Relaxed point defects in Ge4TeSe3 (Pmn21)

Each is one defect in a periodic cell, named by the atoms that it adds and removes. Nearby atoms may have rearranged, and its site needn't be the most stable one. Unless it was free, the lattice is the bulk crystal's, which may come from another functional.

Na in place of one Ge atom (Ge31NaSe24Te8, charge -1), loosely relaxed in r2SCAN+rVV10:
64
Lattice="0 0 -11.6452 11.4305 0 -5.8226 0 -11.6346 -5.8226" pbc="T T T"
Ge 8.463 -10.001 -20.571
Ge 11.405 -7.259 -20.579
Te 11.412 -10.189 -20.288
Ge 8.713 -7.49 -17.655
Ge 5.809 -10.206 -17.612
Se 2.898 -10.013 -17.295
Se 8.533 -10.037 -17.342
Te 5.7 -7.21 -17.344
Se 11.404 -7.236 -17.31
Se 8.495 -4.242 -17.333
Se 11.347 -1.58 -17.292
Ge 2.915 -9.994 -14.755
Ge 8.528 -10 -14.769
Ge 11.416 -7.31 -14.765
Ge 8.48 -4.187 -14.754
Ge 11.401 -1.482 -14.784
Ge 2.884 -4.171 -14.733
Ge 5.704 -7.078 -14.593
Ge 5.708 -1.245 -14.604
Te 11.422 -10.199 -14.469
Se 5.746 -10.256 -14.442
Se 2.862 -7.39 -14.406
Se 8.557 -7.382 -14.434
Se 5.72 -4.437 -14.394
Te 11.407 -4.396 -14.438
Se 8.542 -1.577 -14.423
Ge 5.851 -10.195 -11.873
Ge 2.801 -7.503 -11.837
Ge 8.661 -7.457 -11.849
Ge 5.897 -4.401 -11.824
Ge 2.78 -1.671 -11.825
Ge 8.677 -1.628 -11.848
Ge 0.125 -10.374 -11.597
Ge 0.179 -4.544 -11.604
Se 2.787 -10.054 -11.498
Se 8.473 -10.002 -11.519
Te 5.648 -7.201 -11.521
Se 11.378 -7.179 -11.489
Se 2.787 -4.246 -11.476
Se 8.504 -4.201 -11.516
Te 5.632 -1.401 -11.528
Se 11.348 -1.38 -11.49
Ge 2.866 -9.99 -8.926
Ge 2.904 -4.177 -8.904
Ge 8.5 -4.192 -8.941
Ge 11.382 -1.413 -8.943
Ge 5.704 -7.084 -8.776
Ge 5.719 -1.257 -8.789
Se 5.723 -10.245 -8.564
Se 2.877 -7.404 -8.574
Se 8.544 -7.392 -8.586
Se 5.718 -4.435 -8.58
Te 11.406 -4.374 -8.587
Se 2.873 -1.589 -8.59
Se 8.557 -1.599 -8.58
Ge 2.869 -7.503 -5.993
Ge 5.868 -4.384 -6.014
Ge 8.734 -1.685 -5.993
Ge 2.823 -1.63 -6.025
Ge 0.188 -4.578 -5.83
Na 0.015 -10.318 -5.737
Se 2.782 -4.203 -5.653
Te 5.648 -1.382 -5.7
Se 2.852 -1.582 -2.751
